Relaxed structures: P4/mmm SrNb4O6(001) on I4/mcm CuAl2(110)

6 cells of SrNb4O6(001) on 5 of CuAl2(110), with [010] along [1-13]; the film is strained by +0.5% and −2.8% in the plane and +0.8% along its normal. The learned potential PET-MAD placed the film on the substrate, for up to three pairs of terminations. DFT then relaxed up to 6 Å on each side of the interface, with the rest of the substrate held and the rest of the film rigid, and the same atoms of each slab alone.

The interface (60 Al, 30 Cu, 48 Nb, 72 O and 12 Sr atoms), relaxed in r2SCAN+rVV10:
222
Lattice="7.1868 4.2355 0 -9.5824 8.4711 0 0 0 40.96" pbc="T T F"
Al -0.008 0.748 6.639
Al -0.005 3.498 6.637
Al 4.786 3.497 6.637
Al -2.404 4.984 6.639
Al 2.387 4.984 6.639
Al -7.192 7.733 6.637
Al -2.401 7.733 6.637
Al 2.391 7.733 6.637
Al -4.8 9.219 6.639
Al -0.008 9.219 6.639
Al -2.4 2.121 7.888
Al 2.391 2.121 7.888
Al -4.796 6.357 7.888
Al -0.004 6.357 7.888
Al -2.4 10.592 7.888
Cu -3.598 4.24 8.775
Cu -1.201 4.241 8.773
Cu 1.194 4.24 8.775
Cu 3.59 4.241 8.773
Cu 5.985 4.24 8.775
Cu -8.388 8.476 8.773
Cu -5.993 8.476 8.775
Cu -3.597 8.476 8.773
Cu -1.202 8.476 8.775
Cu 1.195 8.476 8.773
Al -0.005 2.123 9.476
Al -7.192 6.359 9.476
Al -2.401 6.359 9.476
Al 2.39 6.359 9.476
Al -4.797 10.594 9.476
Al -2.398 3.469 10.869
Al 2.394 3.469 10.869
Al -4.794 5.017 10.871
Al -0.003 5.017 10.871
Al 4.788 5.017 10.871
Al -4.793 7.704 10.869
Al -0.002 7.704 10.869
Al -7.19 9.252 10.871
Al -2.399 9.252 10.871
Al -2.398 11.94 10.869
Al 0 2.118 12.196
Al -7.187 6.353 12.196
Al -2.396 6.353 12.196
Al 2.396 6.353 12.196
Al -4.791 10.589 12.196
Cu -3.581 4.219 12.976
Cu -1.188 4.233 12.976
Cu 1.2 4.242 13.009
Cu 3.594 4.235 13.01
Cu 5.986 4.24 12.97
Cu -8.387 8.48 13.004
Cu -5.992 8.471 13.006
Cu -3.602 8.481 12.97
Cu -1.207 8.494 12.969
Cu 1.201 8.472 13.004
Al -2.368 2.115 13.782
Al 2.396 2.121 13.801
Al -4.762 6.356 13.756
Al -0.027 6.361 13.763
Al -2.426 10.6 13.767
Al -0.026 0.77 15.127
Al -0.011 3.504 15.14
Al 4.815 3.49 15.137
Al 2.419 4.923 15.138
Al -2.387 4.989 15.091
Al -2.409 7.723 15.072
Al 2.408 7.732 15.092
Al -7.207 7.823 15.13
Al -4.773 9.229 15.128
Al 0.002 9.248 15.069
Al -2.297 2.123 16.522
Al -4.698 6.361 16.533
Al -0.082 6.38 16.51
Al -2.493 10.625 16.519
Al 2.409 2.143 16.672
Cu -1.215 8.49 17.139
Cu -3.578 4.272 17.216
Cu -1.209 4.31 17.233
Cu 5.996 4.253 17.246
Cu -3.574 8.427 17.23
Cu 1.193 4.232 17.273
Cu 3.638 4.16 17.349
Cu -5.974 8.517 17.261
Cu 1.196 8.494 17.269
Cu -8.416 8.599 17.327
Al 2.422 6.346 17.47
Al -7.211 6.412 17.452
Al -0.137 2.278 18.144
Al -2.372 6.378 18.099
Al -4.635 10.456 18.144
O -2.258 6.447 19.93
O -0.39 2.461 19.983
O -4.425 10.264 19.989
Sr 2.427 2.153 20.124
Sr -3.045 3.369 20.128
Sr 0.373 5.819 20.058
Sr -5.168 7 20.05
O 0.819 8.373 20.139
Sr -1.591 9.224 20.115
O 3.615 5.076 20.169
O -8.281 7.511 20.175
Sr 6.04 4.22 20.282
O 1.425 3.917 21.775
O -1.352 4.588 21.806
O -4.17 5.252 21.77
O -3.41 8.123 21.808
O -6.179 8.813 21.78
Nb -2.372 6.358 21.948
O 2.208 6.712 21.944
Nb 1.238 8.488 21.949
Nb -0.357 2.827 21.995
Nb 3.192 4.937 21.974
Nb -7.926 7.776 21.981
Nb -4.388 9.89 21.997
O 0.672 1.08 22.097
O 0.28 10.268 22.086
O 4.165 3.162 22.16
O 5.072 6.04 22.209
O -0.644 7.397 22.166
O -2.635 10.905 22.203
O -0.255 2.976 23.901
O 3.111 4.989 23.949
O -2.532 6.259 23.866
O 1.269 8.458 23.935
O -4.504 9.712 23.903
Sr 6.007 4.235 24.036
O -7.914 7.769 23.957
Sr -1.519 9.227 24.022
Sr 2.408 2.115 24.089
Sr -3.227 3.497 24.062
Sr 0.444 5.686 24.057
Sr -5.199 7.045 24.091
O 0.604 1.056 25.866
O 4.197 3.173 25.866
O 1.4 3.88 25.867
O -1.392 4.585 25.866
O -4.19 5.292 25.867
O 4.994 5.998 25.867
O 2.201 6.703 25.866
O -0.596 7.41 25.867
O -3.389 8.115 25.866
O -6.186 8.822 25.867
O 0.205 10.233 25.866
O -2.593 10.94 25.867
Nb -0.396 2.82 26.036
Nb 3.198 4.938 26.036
Nb -2.392 6.35 26.036
Nb -7.982 7.761 26.036
Nb 1.201 8.467 26.036
Nb -4.388 9.879 26.036
Nb 0.603 1.054 28.004
Nb 4.197 3.172 28.004
Nb 1.401 3.883 28.001
Nb -1.393 4.584 28.004
Nb -4.189 5.295 28.001
Nb 4.994 6.001 28.001
Nb 2.2 6.701 28.004
Nb -0.595 7.413 28.001
Nb -3.389 8.113 28.004
Nb -6.185 8.825 28.001
Nb 0.204 10.231 28.004
Nb -2.592 10.942 28.001
O 2.397 2.115 28.095
O -3.193 3.527 28.095
O 5.991 4.233 28.095
O 0.401 5.645 28.095
O -5.189 7.057 28.095
O -1.595 9.175 28.095
O 0.603 1.056 30.144
Nb -0.395 2.82 30.144
O 4.197 3.174 30.144
O 1.402 3.879 30.143
O -1.393 4.586 30.144
Nb 3.198 4.938 30.144
O -4.188 5.291 30.143
O 4.995 5.997 30.143
Nb -2.392 6.35 30.144
O 2.2 6.704 30.144
O -0.594 7.408 30.143
Nb -7.981 7.761 30.144
O -3.389 8.115 30.144
Nb 1.202 8.467 30.144
O -6.184 8.82 30.143
Nb -4.388 9.879 30.144
O 0.204 10.233 30.144
O -2.591 10.938 30.143
O 2.4 2.113 32.16
O -3.19 3.525 32.16
O 5.993 4.231 32.16
O 0.404 5.643 32.16
O -5.186 7.054 32.16
O -1.593 9.172 32.16
Nb 0.607 1.05 32.343
Nb 4.2 3.168 32.343
Nb -1.39 4.58 32.343
Nb 2.204 6.698 32.343
Nb -3.386 8.109 32.343
Nb 0.207 10.227 32.343
Nb 1.399 3.878 32.358
Nb -4.191 5.29 32.358
Nb 4.992 5.996 32.358
Nb -0.598 7.408 32.358
Nb -6.188 8.82 32.358
Nb -2.594 10.938 32.358
Nb -0.393 2.827 34.27
Nb 3.201 4.944 34.27
Nb -2.389 6.356 34.27
Nb -7.979 7.768 34.27
Nb 1.204 8.474 34.27
Nb -4.385 9.886 34.27
O 0.602 1.057 34.41
O 4.195 3.175 34.41
O 1.398 3.883 34.389
O -1.395 4.587 34.41
O -4.192 5.295 34.389
O 4.991 6.001 34.389
O 2.199 6.705 34.41
O -0.599 7.413 34.389
O -3.391 8.117 34.41
O -6.188 8.825 34.389
O 0.202 10.234 34.41
O -2.595 10.942 34.389

The strained slab of P4/mmm SrNb4O6(001) alone (48 Nb, 72 O and 12 Sr atoms), relaxed in r2SCAN+rVV10:
132
Lattice="7.1868 4.2355 0 -9.5824 8.4711 0 0 0 28" pbc="T T F"
O -0.23 2.557 6.831
O 3.068 5.292 6.83
O -2.518 6.707 6.831
O -8.099 8.12 6.831
O 1.354 8.201 6.831
O -4.234 9.611 6.831
Sr 2.278 2.056 7.071
Sr -3.32 3.466 7.071
Sr 6.155 4.385 7.07
Sr 0.559 5.792 7.07
Sr -5.032 7.207 7.07
Sr -1.718 9.111 7.071
O 4.213 3.219 8.483
O -1.379 4.629 8.482
O 0.218 10.277 8.486
Nb -0.387 2.879 8.748
O 1.417 3.926 8.724
Nb 3.222 4.97 8.747
O -4.175 5.337 8.716
Nb -2.369 6.381 8.748
Nb -7.957 7.794 8.748
Nb 1.21 8.526 8.749
Nb -4.378 9.939 8.748
O -2.575 10.985 8.713
O 5.012 6.042 8.755
O -0.579 7.451 8.764
O -6.167 8.866 8.768
O 0.62 1.101 8.991
O 2.218 6.749 8.991
O -3.372 8.161 8.993
O -0.442 3.001 10.689
O 3.279 4.848 10.689
O -2.317 6.255 10.689
O -7.907 7.667 10.69
O 1.158 8.649 10.689
O -4.429 10.065 10.689
Sr 2.418 2.165 10.924
Sr -3.173 3.576 10.925
Sr 6.013 4.272 10.925
Sr 0.421 5.684 10.924
Sr -5.168 7.095 10.924
Sr -1.575 9.225 10.924
O 0.623 1.101 12.651
O 4.217 3.219 12.651
O 1.419 3.925 12.652
O -1.373 4.63 12.651
O -4.171 5.337 12.652
O 5.013 6.043 12.652
O 2.22 6.748 12.651
O -0.577 7.455 12.652
O -3.369 8.16 12.651
O -6.167 8.867 12.652
O 0.224 10.278 12.651
O -2.573 10.985 12.652
Nb -0.377 2.865 12.821
Nb 3.217 4.983 12.821
Nb -2.373 6.395 12.821
Nb -7.963 7.806 12.821
Nb 1.22 8.512 12.821
Nb -4.369 9.924 12.821
Nb 0.623 1.099 14.789
Nb 4.216 3.217 14.789
Nb 1.42 3.928 14.786
Nb -1.374 4.629 14.789
Nb -4.17 5.34 14.786
Nb 5.014 6.046 14.786
Nb 2.22 6.746 14.789
Nb -0.576 7.458 14.786
Nb -3.37 8.158 14.789
Nb -6.166 8.87 14.786
Nb 0.223 10.276 14.789
Nb -2.573 10.988 14.786
O 2.416 2.16 14.88
O -3.173 3.572 14.88
O 6.01 4.278 14.88
O 0.42 5.69 14.88
O -5.17 7.102 14.88
O -1.576 9.22 14.88
O 0.622 1.101 16.929
Nb -0.376 2.865 16.929
O 4.216 3.219 16.929
O 1.421 3.924 16.928
O -1.374 4.631 16.929
Nb 3.217 4.983 16.929
O -4.169 5.336 16.928
O 5.015 6.042 16.928
Nb -2.373 6.395 16.929
O 2.22 6.749 16.929
O -0.575 7.453 16.928
Nb -7.962 7.806 16.929
O -3.37 8.16 16.929
Nb 1.221 8.512 16.929
O -6.165 8.865 16.928
Nb -4.369 9.924 16.929
O 0.223 10.278 16.929
O -2.572 10.983 16.928
O 2.419 2.158 18.945
O -3.171 3.57 18.945
O 6.013 4.276 18.945
O 0.423 5.688 18.945
O -5.167 7.1 18.945
O -1.574 9.217 18.945
Nb 0.626 1.095 19.128
Nb 4.219 3.213 19.128
Nb 1.418 3.923 19.143
Nb -1.371 4.625 19.128
Nb -4.172 5.335 19.143
Nb 5.011 6.041 19.143
Nb 2.223 6.743 19.128
Nb -0.579 7.453 19.143
Nb -3.367 8.154 19.128
Nb -6.169 8.865 19.143
Nb 0.226 10.272 19.128
Nb -2.575 10.983 19.143
Nb -0.374 2.872 21.055
Nb 3.22 4.99 21.055
Nb -2.37 6.401 21.055
Nb -7.96 7.813 21.055
Nb 1.223 8.519 21.055
Nb -4.366 9.931 21.055
O 0.621 1.102 21.195
O 4.214 3.22 21.195
O 1.417 3.928 21.174
O -1.376 4.632 21.195
O -4.173 5.34 21.174
O 5.01 6.046 21.174
O 2.218 6.75 21.195
O -0.58 7.458 21.174
O -3.372 8.162 21.195
O -6.169 8.87 21.174
O 0.222 10.279 21.195
O -2.576 10.987 21.174

The strained slab of P4/mmm SrNb4O6(001) alone (48 Nb, 72 O and 12 Sr atoms), relaxed in r2SCAN+rVV10:
132
Lattice="7.1868 4.2355 0 -9.5824 8.4711 0 0 0 28" pbc="T T F"
O 0.203 1.755 6.843
O -2.592 2.461 6.847
O 3.796 3.873 6.843
O 1.001 4.579 6.847
O -1.794 5.284 6.843
O -4.589 5.99 6.847
O -7.383 6.696 6.843
O 1.8 7.402 6.843
O -0.995 8.108 6.847
O -3.79 8.814 6.843
O -6.585 9.52 6.847
O -2.992 11.638 6.847
Nb 2 2.814 6.948
Nb -3.589 4.226 6.948
Nb 5.594 4.932 6.948
Nb 0.004 6.344 6.948
Nb -5.586 7.755 6.948
Nb -1.992 9.873 6.948
Nb 0.203 1.754 8.87
Nb -2.592 2.461 8.909
Nb 3.796 3.872 8.87
Nb 1.002 4.579 8.909
Nb -1.794 5.284 8.87
Nb -4.588 5.991 8.909
Nb -7.383 6.696 8.87
Nb 1.8 7.402 8.87
Nb -0.995 8.108 8.909
Nb -3.79 8.813 8.87
Nb -6.585 9.52 8.909
Nb -2.991 11.638 8.909
O -0.795 3.519 9.054
O 2.798 5.637 9.054
O -2.791 7.049 9.054
O -8.381 8.461 9.054
O 0.802 9.167 9.054
O -4.788 10.579 9.054
O 0.203 1.755 11.071
O -2.593 2.461 11.072
Nb 1.999 2.814 11.083
O 3.796 3.872 11.071
Nb -3.591 4.226 11.083
O 1.001 4.578 11.072
Nb 5.592 4.931 11.083
O -1.794 5.284 11.071
O -4.589 5.99 11.072
Nb 0.003 6.343 11.083
O -7.384 6.696 11.071
O 1.8 7.402 11.071
Nb -5.587 7.755 11.083
O -0.996 8.108 11.072
O -3.79 8.814 11.071
O -6.586 9.52 11.072
Nb -1.994 9.873 11.083
O -2.992 11.638 11.072
O -0.797 3.52 13.106
O 2.796 5.638 13.106
O -2.794 7.05 13.106
O -8.383 8.462 13.106
O 0.8 9.168 13.106
O -4.79 10.58 13.106
Nb 0.202 1.758 13.197
Nb -2.591 2.459 13.195
Nb 3.795 3.876 13.197
Nb 1.002 4.577 13.195
Nb -1.795 5.288 13.197
Nb -4.588 5.988 13.195
Nb -7.385 6.7 13.197
Nb 1.799 7.406 13.197
Nb -0.994 8.106 13.195
Nb -3.791 8.817 13.197
Nb -6.584 9.518 13.195
Nb -2.99 11.636 13.195
Nb 2 2.814 15.163
Nb -3.59 4.226 15.163
Nb 5.593 4.932 15.163
Nb 0.003 6.344 15.163
Nb -5.587 7.755 15.163
Nb -1.993 9.873 15.163
O 0.203 1.756 15.331
O -2.594 2.46 15.333
O 3.797 3.873 15.331
O 1 4.578 15.333
O -1.793 5.285 15.331
O -4.59 5.989 15.333
O -7.383 6.697 15.331
O 1.8 7.403 15.331
O -0.996 8.107 15.333
O -3.79 8.815 15.331
O -6.586 9.519 15.333
O -2.993 11.637 15.333
Sr -0.787 3.529 17.071
Sr 2.807 5.646 17.071
Sr -2.783 7.058 17.071
Sr -8.373 8.47 17.071
Sr 0.81 9.176 17.071
Sr -4.779 10.588 17.071
O 1.986 2.804 17.292
O -3.604 4.216 17.292
O 5.58 4.922 17.292
O -0.01 6.334 17.292
O -5.6 7.745 17.292
O -2.006 9.863 17.292
Nb 2.001 2.819 19.249
Nb -3.589 4.23 19.249
Nb 5.595 4.936 19.249
Nb 0.005 6.348 19.249
Nb -5.585 7.76 19.249
Nb -1.992 9.878 19.249
O 0.197 1.757 19.256
O -2.588 2.465 19.253
O 3.79 3.875 19.256
O 1.005 4.582 19.253
O -1.8 5.287 19.256
O -4.585 5.994 19.253
O -7.389 6.699 19.256
O 1.794 7.405 19.256
O -0.991 8.112 19.253
O -3.796 8.817 19.256
O -6.581 9.524 19.253
O -2.988 11.642 19.253
Sr -0.78 3.542 20.896
Sr 2.814 5.659 20.896
Sr -2.776 7.071 20.896
Sr -8.366 8.483 20.896
Sr 0.818 9.189 20.896
Sr -4.772 10.601 20.896
O 1.972 2.785 21.209
O -3.618 4.197 21.209
O 5.566 4.903 21.209
O -0.024 6.314 21.209
O -5.614 7.726 21.209
O -2.021 9.844 21.209

The interface (60 Al, 30 Cu, 48 Nb, 72 O and 12 Sr atoms), relaxed in r2SCAN+rVV10:
222
Lattice="7.1868 4.2355 0 -9.5824 8.4711 0 0 0 40.96" pbc="T T F"
Al -0.003 2.121 6.51
Al -7.19 6.357 6.51
Al -2.399 6.357 6.51
Al 2.392 6.357 6.51
Al -4.795 10.592 6.51
Cu -3.593 4.236 6.945
Cu -1.198 4.237 6.949
Cu 1.199 4.236 6.945
Cu 3.593 4.237 6.949
Cu 5.99 4.236 6.945
Cu -8.385 8.473 6.949
Cu -5.988 8.471 6.945
Cu -3.594 8.473 6.949
Cu -1.197 8.471 6.945
Cu 1.197 8.473 6.949
Al -2.396 2.119 7.658
Al 2.395 2.119 7.658
Al -4.792 6.355 7.658
Al 0 6.355 7.658
Al -2.396 10.59 7.658
Al -0.002 3.489 9.05
Al 4.79 3.489 9.05
Al -7.188 7.725 9.05
Al -2.397 7.725 9.05
Al 2.394 7.725 9.05
Al -0.001 0.754 9.051
Al -2.397 4.99 9.051
Al 2.395 4.99 9.051
Al -4.792 9.226 9.051
Al -0.001 9.226 9.051
Al -2.395 2.118 10.384
Al 2.396 2.118 10.384
Al -4.791 6.354 10.384
Al 0 6.354 10.384
Al -2.395 10.589 10.384
Cu -3.593 4.236 11.136
Cu -1.198 4.236 11.136
Cu 1.198 4.236 11.136
Cu 3.593 4.236 11.136
Cu 5.989 4.236 11.136
Cu -8.385 8.471 11.136
Cu -5.989 8.471 11.136
Cu -3.593 8.471 11.136
Cu -1.198 8.471 11.136
Cu 1.198 8.471 11.136
Al 0 2.118 11.906
Al -7.187 6.353 11.906
Al -2.396 6.353 11.906
Al 2.396 6.353 11.906
Al -4.791 10.589 11.906
Al -2.418 3.45 13.244
Al 2.401 3.442 13.247
Al -4.798 5.012 13.243
Al -4.795 7.686 13.246
Al -7.182 9.225 13.247
Al -0.001 4.99 13.251
Al 4.8 5 13.258
Al -0.02 7.687 13.257
Al -2.397 9.236 13.257
Al -2.407 11.937 13.263
Al -0.01 2.089 14.62
Al -0.021 10.576 14.647
Al -2.398 6.347 14.65
Al 2.367 6.342 14.677
Al -4.768 10.596 14.684
Cu -3.637 4.239 15.333
Cu 1.201 4.194 15.324
Cu 3.601 4.228 15.348
Cu -5.989 8.464 15.319
Cu 1.16 8.47 15.344
Cu -1.218 4.212 15.352
Cu 5.992 4.248 15.393
Cu -8.408 8.476 15.377
Cu -3.58 8.454 15.37
Cu -1.197 8.465 15.368
Al 2.409 2.091 16.346
Al -4.834 6.323 16.325
Al 4.736 6.339 16.305
Al -0.011 6.34 16.351
Al -2.388 10.594 16.373
Al -0.027 3.268 17.327
Al -7.184 7.606 17.332
Al -2.443 5.038 17.396
Al 2.303 7.703 17.433
Al -4.821 9.237 17.416
Al 4.809 3.517 17.517
Al 2.353 4.954 17.464
Al -2.353 7.846 17.526
Al 0.201 0.565 18.157
Al 0.035 9.273 18.203
O 0.308 0.62 20.03
Sr 4.785 5.712 20.084
Sr -0.738 6.543 20.148
O 0.109 9.532 20.057
Sr -2.895 10.288 20.115
O 3.56 2.256 20.297
Sr 1.26 3.226 20.303
O -1.706 3.989 20.266
O 1.632 5.78 20.298
O -4.018 7.252 20.295
Sr -4.408 4.817 20.351
Sr -6.393 8.217 20.366
O 5.641 3.648 21.88
O -1.846 8.437 21.891
O -1.168 11.303 21.891
O 3.693 7.059 22.037
Nb 0.298 0.399 22.076
O -0.63 2.196 22.142
Nb 3.961 2.562 22.083
Nb 1.943 6.064 22.122
Nb -3.62 7.499 22.099
O 0.973 7.849 22.127
O -4.538 9.302 22.122
Nb -0.09 9.57 22.07
Nb -1.64 3.962 22.158
O 2.883 4.255 22.217
O -2.701 5.691 22.227
O 2.075 1.341 22.296
O 0.052 5.004 22.338
O -5.578 6.434 22.301
O 0.144 0.23 23.995
O -0.3 9.514 23.999
O 3.934 2.472 24.062
Sr 1.148 3.227 24.147
O -1.86 3.798 24.093
O 1.894 6.053 24.085
O -3.682 7.509 24.071
Sr -4.481 4.634 24.172
Sr 4.673 5.357 24.185
Sr -0.891 6.76 24.18
Sr -6.452 8.186 24.167
Sr -2.936 10.255 24.229
O 2.053 1.426 25.999
O -0.739 2.131 25.997
O 5.646 3.544 25.999
O 2.854 4.249 25.997
O 0.057 4.956 25.999
O -2.736 5.661 25.997
O -5.533 6.368 25.999
O 3.65 7.074 25.999
O 0.858 7.779 25.997
O -1.94 8.486 25.999
O -4.732 9.19 25.997
O -1.139 11.308 25.997
Nb 0.257 0.366 26.168
Nb 3.851 2.484 26.168
Nb -1.739 3.896 26.168
Nb 1.854 6.013 26.168
Nb -3.736 7.425 26.168
Nb -0.142 9.543 26.168
Nb 2.054 1.429 28.133
Nb -0.74 2.13 28.136
Nb 5.647 3.547 28.133
Nb 2.853 4.247 28.136
Nb 0.058 4.959 28.133
Nb -2.736 5.659 28.136
Nb -5.532 6.371 28.133
Nb 3.651 7.077 28.133
Nb 0.857 7.777 28.136
Nb -1.939 8.488 28.133
Nb -4.733 9.189 28.136
Nb -1.139 11.306 28.136
O 1.054 3.191 28.226
O -4.536 4.603 28.226
O 4.647 5.309 28.226
O -0.942 6.72 28.226
O -6.532 8.132 28.226
O -2.939 10.25 28.226
Nb 0.258 0.366 30.275
O 2.055 1.425 30.275
O -0.74 2.132 30.276
Nb 3.851 2.484 30.275
O 5.648 3.542 30.275
Nb -1.739 3.896 30.275
O 2.853 4.25 30.276
O 0.059 4.954 30.275
O -2.736 5.661 30.276
Nb 1.855 6.013 30.275
O -5.531 6.366 30.275
O 3.652 7.072 30.275
Nb -3.735 7.425 30.275
O 0.857 7.779 30.276
O -1.938 8.484 30.275
O -4.733 9.191 30.276
Nb -0.142 9.543 30.275
O -1.139 11.309 30.276
O 1.057 3.189 32.291
O -4.533 4.6 32.291
O 4.65 5.306 32.291
O -0.94 6.718 32.291
O -6.53 8.13 32.291
O -2.936 10.248 32.291
Nb 2.052 1.424 32.489
Nb -0.737 2.126 32.475
Nb 5.645 3.542 32.489
Nb 2.857 4.244 32.475
Nb 0.055 4.954 32.489
Nb -2.733 5.655 32.475
Nb -5.535 6.366 32.489
Nb 3.649 7.071 32.489
Nb 0.86 7.773 32.475
Nb -1.941 8.483 32.489
Nb -4.73 9.185 32.475
Nb -1.136 11.303 32.475
Nb 0.26 0.373 34.402
Nb 3.854 2.49 34.402
Nb -1.736 3.902 34.402
Nb 1.857 6.02 34.402
Nb -3.733 7.432 34.402
Nb -0.139 9.55 34.402
O 2.051 1.429 34.521
O -0.742 2.133 34.541
O 5.644 3.547 34.521
O 2.852 4.251 34.541
O 0.054 4.959 34.521
O -2.738 5.662 34.541
O -5.535 6.37 34.521
O 3.648 7.076 34.521
O 0.855 7.78 34.541
O -1.942 8.488 34.521
O -4.734 9.192 34.541
O -1.141 11.31 34.541
